Relaxed structures: GaSb/In0.9375Al0.0625As0.4375Sb0.5625 on In0.9375Al0.0625As0.4375Sb0.5625(001)

Each layer is strained to the substrate's lattice, and an alloy is one quasirandom cell.

Bulk GaSb, strained in its (001) plane (GaSb), relaxed in r2SCAN+rVV10:
{"group": "I-4m2", "cell": {"a": 4.462, "c": 5.926}, "sites": [["Ga", "2a", 0, 0, 0], ["Sb", "2d", 0, 0.5, 0.75]]}

Bulk In0.9375Al0.0625As0.4375Sb0.5625, strained in its (001) plane (1 Al, 7 As, 15 In and 9 Sb atoms), relaxed in r2SCAN+rVV10:
32
Lattice="8.9237 0 0 0 8.9237 0 0 0 12.5991" pbc="T T T"
In 0.042 4.488 0.583
In 4.44 4.37 0.679
In 0.022 0.004 0.76
In 4.458 0.075 0.854
As 2.207 0.042 2.294
As 6.73 0.036 2.276
Sb 2.205 4.429 2.322
Sb 6.732 4.442 2.288
In 2.23 6.801 3.798
In 6.698 6.812 3.816
In 2.135 2.128 3.918
In 6.797 2.122 3.935
As 0.029 2.159 5.507
Sb 4.439 2.173 5.522
Sb 0.015 6.727 5.485
Sb 4.448 6.748 5.485
In 0.027 4.351 7
In 0.103 0.071 7.139
In 4.431 4.477 7.116
In 4.326 8.902 7.26
Sb 6.714 0.032 8.709
Sb 6.729 4.421 8.71
Sb 2.186 4.533 8.798
As 2.173 8.86 8.817
In 2.22 2.138 10.335
In 6.812 6.705 10.319
Al 2.108 6.817 10.252
In 6.692 2.209 10.426
As 0.017 2.195 11.838
As 4.438 2.171 11.832
Sb 4.363 6.737 11.75
As 0.12 6.757 11.763

A superlattice of the two layers (1 Al, 10 As, 24 Ga, 23 In and 38 Sb atoms), relaxed in r2SCAN:
96
Lattice="8.9237 0 0 0 8.9237 0 0 0 36.6818" pbc="T T T"
Ga 8.916 0.097 0.75
Ga 8.922 4.361 0.685
Ga 4.475 4.454 0.737
Ga 4.48 0.018 0.815
Sb 2.222 0.026 2.237
Sb 2.225 4.441 2.191
Sb 6.71 4.443 2.207
Sb 6.712 0.024 2.262
Ga 2.237 2.244 3.717
Ga 6.698 2.247 3.729
Ga 2.209 6.686 3.669
Ga 6.72 6.684 3.685
Sb 4.461 6.688 5.141
Sb 0.008 2.241 5.195
Sb 4.464 2.24 5.194
Sb 0.006 6.688 5.185
Ga 4.464 8.913 6.645
Ga 0.006 0 6.66
Ga 0.006 4.466 6.667
Ga 4.464 4.476 6.652
Sb 2.238 4.466 8.133
Sb 6.693 4.467 8.131
Sb 2.238 8.92 8.136
Sb 6.694 8.92 8.134
Ga 2.236 2.236 9.609
Ga 6.693 2.236 9.61
Ga 2.235 6.688 9.612
Ga 6.694 6.688 9.614
Sb 0.004 2.236 11.091
Sb 4.463 2.239 11.089
Sb 0.004 6.683 11.085
Sb 4.463 6.685 11.087
Ga 4.459 8.922 12.545
Ga 0.003 4.466 12.586
Ga 4.461 4.463 12.583
Ga 0.004 8.914 12.551
Sb 2.236 8.918 14.025
Sb 6.689 8.917 14.01
Sb 2.235 4.466 14.073
Sb 6.69 4.467 14.065
Ga 2.228 2.207 15.521
Ga 6.692 2.203 15.502
Ga 2.242 6.716 15.544
Ga 6.678 6.72 15.528
Sb 4.469 2.188 16.974
Sb 8.913 2.189 16.973
Sb 4.469 6.728 17.033
Sb 8.913 6.734 16.986
In 4.484 4.427 18.622
In 8.895 4.457 18.585
In 8.913 0.005 18.748
In 4.468 0.029 18.775
As 2.214 0.026 20.224
Sb 2.212 4.434 20.228
As 6.706 0.037 20.258
Sb 6.706 4.428 20.313
In 2.223 6.789 21.739
In 2.154 2.131 21.837
In 6.695 6.818 21.798
In 6.769 2.105 21.931
As 0.044 2.152 23.437
Sb 0.022 6.721 23.441
Sb 4.433 6.743 23.439
Sb 4.416 2.167 23.495
In 0.031 4.337 24.943
In 0.106 0.072 25.081
In 4.424 4.477 25.071
In 4.315 8.89 25.216
Sb 6.714 0.034 26.648
Sb 6.73 4.42 26.649
Sb 2.181 4.533 26.745
As 2.167 8.858 26.761
Al 2.106 6.819 28.187
In 2.219 2.136 28.271
In 6.813 6.705 28.256
In 6.692 2.211 28.367
Sb 4.356 6.738 29.681
As 0.126 6.761 29.689
As 0.022 2.193 29.771
As 4.433 2.169 29.766
In 0.065 4.493 31.098
In 4.419 4.37 31.203
In 0.03 0 31.288
In 4.453 0.074 31.387
As 2.205 0.046 32.838
As 6.736 0.031 32.789
Sb 6.738 4.455 32.755
Sb 2.202 4.434 32.873
In 6.704 6.793 34.309
In 6.821 2.153 34.391
In 2.228 6.811 34.351
In 2.112 2.129 34.47
Sb 4.485 2.201 35.984
As 8.907 2.196 36.047
Sb 4.478 6.733 36.01
Sb 8.916 6.724 36.019
